Relaxed point defects in ZnGeAl3N5 (P2221)

Each is one defect in a periodic cell, named by the atoms that it adds and removes. Nearby atoms may have rearranged, and its site needn't be the most stable one. Unless it was free, the lattice is the bulk crystal's, which may come from another functional.

Ge in place of one Zn atom (Al48Ge17N80Zn15, charge +2), loosely relaxed in r2SCAN:
160
Lattice="0 0 -8.898 0 8.86 -4.449 21.8506 0 0" pbc="T T T"
N 19.595 7.776 -12.35
N 6.648 7.737 -12.244
N 15.204 7.737 -12.226
N 2.192 7.831 -12.186
N 10.923 7.751 -12.237
Ge 1.102 6.625 -11.12
Al 5.596 6.643 -11.129
Al 9.863 6.645 -11.124
Al 14.115 6.644 -11.123
Zn 18.451 6.638 -11.114
Zn 20.699 8.842 -11.103
Al 16.245 8.859 -11.122
N 4.521 3.385 -10.059
N 2.249 5.545 -10.147
N 4.515 7.815 -10.073
N 0.003 3.203 -9.993
N 8.784 3.327 -10.014
N 13.063 3.326 -10.01
N 17.325 3.386 -9.964
N 10.924 5.539 -10.012
N 6.641 5.552 -10.004
N 15.205 5.55 -10.021
N 0.003 7.625 -10.014
N 8.785 7.755 -10.013
N 13.064 7.756 -10.009
N 17.32 7.814 -9.965
N 19.608 5.521 -9.885
Zn 3.41 2.243 -8.885
Al 7.743 2.216 -8.899
Al 11.994 2.215 -8.899
Al 16.257 2.217 -8.9
Ge 20.68 2.224 -8.93
Al 5.606 4.432 -8.9
Al 9.865 4.431 -8.899
Al 14.131 4.429 -8.899
Ge 18.444 4.427 -8.894
Zn 1.107 4.46 -8.885
Zn 3.389 6.644 -8.902
Al 7.739 6.645 -8.901
Al 11.995 6.645 -8.899
Al 16.261 6.641 -8.898
Ge 20.701 6.652 -8.892
N 0.07 1.167 -7.861
N 19.617 3.325 -7.895
N 19.602 7.773 -7.897
N 17.316 1.045 -7.83
N 4.539 1.052 -7.754
N 8.783 1.104 -7.784
N 13.064 1.104 -7.789
N 6.645 3.31 -7.799
N 10.923 3.321 -7.787
N 15.203 3.309 -7.777
N 8.783 5.535 -7.786
N 13.064 5.534 -7.79
N 17.325 5.469 -7.83
N -0.001 5.705 -7.755
N 6.637 7.739 -7.801
N 15.205 7.736 -7.778
N 10.924 7.751 -7.787
N 2.25 3.347 -7.681
N 4.528 5.476 -7.744
N 2.257 7.779 -7.666
Ge 3.433 0.03 -6.674
Al 7.726 -0.001 -6.672
Al 11.993 -0.001 -6.675
Ge 1.173 2.22 -6.67
Al 5.602 2.222 -6.672
Al 9.862 2.214 -6.674
Al 14.115 2.215 -6.675
Zn 18.45 2.212 -6.673
Ge 3.414 4.429 -6.674
Al 7.727 4.429 -6.675
Al 11.992 4.43 -6.675
Al 16.247 4.43 -6.674
Zn 20.734 4.43 -6.674
Ge 1.173 6.641 -6.68
Al 5.601 6.637 -6.677
Al 9.862 6.645 -6.676
Al 14.115 6.645 -6.675
Zn 18.45 6.647 -6.676
Ge 3.43 8.829 -6.676
N 2.258 1.08 -5.685
N 2.25 5.514 -5.669
N 10.925 1.108 -5.563
N 15.205 1.123 -5.572
N -0.001 3.155 -5.595
N 8.783 3.324 -5.564
N 13.064 3.326 -5.56
N 4.529 3.383 -5.606
N 6.645 5.549 -5.551
N 10.923 5.539 -5.563
N 15.203 5.551 -5.573
N 4.538 7.809 -5.596
N 8.782 7.756 -5.567
N 13.064 7.756 -5.56
N 6.638 1.12 -5.549
N 19.603 1.087 -5.453
N 17.326 3.391 -5.519
N 19.617 5.535 -5.454
N 0.068 7.692 -5.489
N 17.316 7.816 -5.519
Zn 1.114 0 -4.451
Al 5.598 0 -4.45
Al 9.865 0 -4.45
Al 14.132 0 -4.45
Ge 18.435 0 -4.451
Al 11.995 2.215 -4.451
Al 16.261 2.218 -4.452
Ge 20.701 2.208 -4.457
Zn 1.108 4.399 -4.464
Al 9.865 4.429 -4.451
Al 14.131 4.43 -4.45
Ge 18.445 4.434 -4.454
Zn 3.412 6.615 -4.465
Al 7.743 6.643 -4.451
Al 11.994 6.645 -4.451
Ge 1.123 8.858 -4.45
Zn 3.388 2.215 -4.448
Al 7.739 2.215 -4.448
Al 5.606 4.427 -4.45
Al 16.258 6.643 -4.45
Ge 20.681 6.635 -4.418
N 19.608 3.339 -3.463
N 17.32 1.046 -3.385
N 17.326 5.474 -3.385
N 0.002 5.655 -3.356
N 4.513 1.044 -3.276
N 8.784 1.104 -3.337
N 13.064 1.104 -3.341
N 0.002 1.235 -3.336
N 6.641 3.308 -3.345
N 10.924 3.321 -3.338
N 15.205 3.309 -3.328
N 4.521 5.475 -3.29
N 8.785 5.533 -3.336
N 13.063 5.534 -3.341
N 2.249 3.314 -3.203
Al 7.725 0.001 -2.229
Al 11.993 0 -2.225
Al 16.245 0.001 -2.228
Zn 20.698 0.018 -2.247
Ge 1.102 2.234 -2.231
Al 5.595 2.217 -2.222
Al 9.862 2.216 -2.226
Al 14.115 2.216 -2.227
Zn 18.45 2.222 -2.235
Ge 3.4 4.43 -2.226
Al 7.726 4.43 -2.227
Al 11.992 4.43 -2.226
Al 16.251 4.43 -2.226
Zn 20.711 4.43 -2.225
N 2.191 1.03 -1.161
N 6.647 1.123 -1.106
N 10.923 1.109 -1.113
N 15.203 1.123 -1.124
N 19.595 1.084 -0.999
Al 5.622 0 -0.001
Al 9.863 0 -0.002
Al 14.132 0 -0.001
Ge 18.424 0 -0.001

Ge in place of one Zn atom (Al48Ge17N80Zn15), loosely relaxed in r2SCAN:
160
Lattice="0 0 -8.898 0 8.86 -4.449 21.8506 0 0" pbc="T T T"
Al 9.864 8.858 -13.343
N 19.593 7.76 -12.369
N 10.932 7.747 -12.233
N 15.2 7.735 -12.231
N 6.64 7.756 -12.249
N 2.257 7.767 -12.122
Al 7.72 4.422 -11.117
Ge 3.364 4.495 -11.13
Al 5.586 6.645 -11.126
Al 9.861 6.641 -11.121
Al 14.122 6.644 -11.126
Zn 18.464 6.649 -11.133
Ge 1.115 6.658 -11.126
Al 7.72 8.857 -11.122
Al 11.997 8.858 -11.123
Al 16.257 8.859 -11.13
Zn 20.718 8.853 -11.129
Ge 3.386 8.824 -11.05
N 2.233 5.56 -10.113
N 21.803 3.236 -10.011
N 8.8 3.327 -10.005
N 13.064 3.323 -10.01
N 17.316 3.387 -9.977
N 4.507 3.495 -10.038
N 10.932 5.537 -10.009
N 15.201 5.55 -10.027
N 6.674 5.559 -10.003
N 21.842 7.636 -10.009
N 4.544 7.778 -10.03
N 8.8 7.755 -10.012
N 13.066 7.753 -10.01
N 17.31 7.819 -9.971
N 19.583 5.534 -9.9
Ge 3.628 1.948 -9.142
Al 7.748 2.212 -8.889
Al 11.998 2.213 -8.896
Al 16.272 2.214 -8.91
Ge 20.695 2.223 -8.906
Zn 1.15 4.395 -8.908
Al 9.867 4.429 -8.894
Al 14.139 4.429 -8.903
Ge 18.446 4.434 -8.906
Al 5.622 4.472 -8.884
Al 7.746 6.648 -8.894
Al 11.998 6.643 -8.898
Al 16.269 6.646 -8.905
Ge 20.72 6.637 -8.904
Zn 3.369 6.659 -8.85
Al 5.603 8.85 -8.893
Zn 1.111 8.854 -8.86
Al 9.866 8.859 -8.897
Ge 18.455 8.858 -8.907
N 19.583 3.342 -7.906
N 19.601 7.764 -7.911
N 17.308 1.038 -7.846
N 8.802 1.103 -7.774
N 13.066 1.101 -7.79
N 21.826 1.233 -7.798
N 2.409 3.174 -7.829
N 6.651 3.304 -7.786
N 10.931 3.318 -7.781
N 15.2 3.305 -7.785
N 8.797 5.529 -7.778
N 13.066 5.531 -7.79
N 17.306 5.473 -7.84
N 0.032 5.655 -7.81
N 6.662 7.731 -7.782
N 10.931 7.747 -7.784
N 15.199 7.737 -7.781
N 4.553 5.475 -7.732
N 4.549 1.035 -7.584
N 2.286 7.818 -7.615
Ge 1.168 2.175 -6.73
Al 9.863 2.212 -6.663
Al 14.123 2.213 -6.678
Zn 18.452 2.218 -6.69
Ge 3.435 4.377 -6.724
Al 7.728 4.427 -6.661
Al 11.997 4.428 -6.673
Al 16.252 4.43 -6.682
Zn 20.745 4.436 -6.698
Ge 1.161 6.645 -6.693
Al 5.593 6.629 -6.656
Al 9.864 6.64 -6.668
Al 14.121 6.645 -6.677
Zn 18.468 6.646 -6.687
Al 7.732 8.855 -6.663
Al 11.995 8.858 -6.673
Al 5.616 2.222 -6.602
N 2.23 1.081 -5.66
N 2.254 5.452 -5.742
N 10.935 1.106 -5.559
N 15.2 1.12 -5.577
N 0.034 3.186 -5.624
N 13.067 3.323 -5.561
N 4.54 3.388 -5.587
N 10.933 5.534 -5.558
N 15.198 5.551 -5.577
N 21.846 7.597 -5.583
N 8.801 7.747 -5.556
N 4.543 7.753 -5.586
N 13.064 7.754 -5.561
N 6.687 1.112 -5.525
N 19.577 1.095 -5.473
N 8.793 3.319 -5.549
N 17.302 3.387 -5.525
N 6.668 5.536 -5.537
N 19.593 5.516 -5.468
N 17.311 7.815 -5.525
Al 14.138 -0.001 -4.453
Al 16.27 2.212 -4.455
Ge 20.709 2.224 -4.51
Zn 1.108 4.421 -4.473
Al 14.139 4.429 -4.452
Ge 18.445 4.431 -4.47
Zn 3.355 6.609 -4.477
Al 16.269 6.644 -4.457
Ge 20.706 6.634 -4.469
Al 14.139 8.859 -4.453
Ge 18.45 8.858 -4.462
Zn 3.359 2.221 -4.443
Al 7.739 2.212 -4.417
Al 11.998 2.214 -4.448
Al 5.595 4.427 -4.43
Al 9.862 4.431 -4.443
Al 11.998 6.642 -4.449
Al 7.728 6.65 -4.441
Zn 1.057 8.826 -4.44
N 19.6 3.34 -3.49
N 17.316 1.041 -3.391
N 21.811 1.258 -3.372
N 17.312 5.471 -3.395
N 0 5.669 -3.354
N 4.535 1.049 -3.332
N 8.807 1.099 -3.324
N 13.064 1.101 -3.341
N 6.634 3.294 -3.312
N 10.931 3.319 -3.334
N 15.2 3.305 -3.332
N 4.53 5.483 -3.299
N 8.79 5.532 -3.33
N 13.066 5.531 -3.34
N 2.238 3.352 -3.205
Ge 1.046 2.26 -2.25
Al 16.259 0 -2.233
Zn 20.737 0.002 -2.234
Al 5.543 2.172 -2.178
Al 9.865 2.213 -2.216
Al 14.12 2.214 -2.228
Zn 18.481 2.22 -2.245
Al 11.996 4.429 -2.224
Al 16.258 4.429 -2.234
Zn 20.704 4.453 -2.247
Ge 3.458 0.075 -2.133
N 2.092 1.121 -1.228
N 6.698 1.118 -1.092
N 10.933 1.105 -1.108
N 15.2 1.12 -1.13
N 19.592 1.094 -1.008
Al 5.553 0.035 -0.022
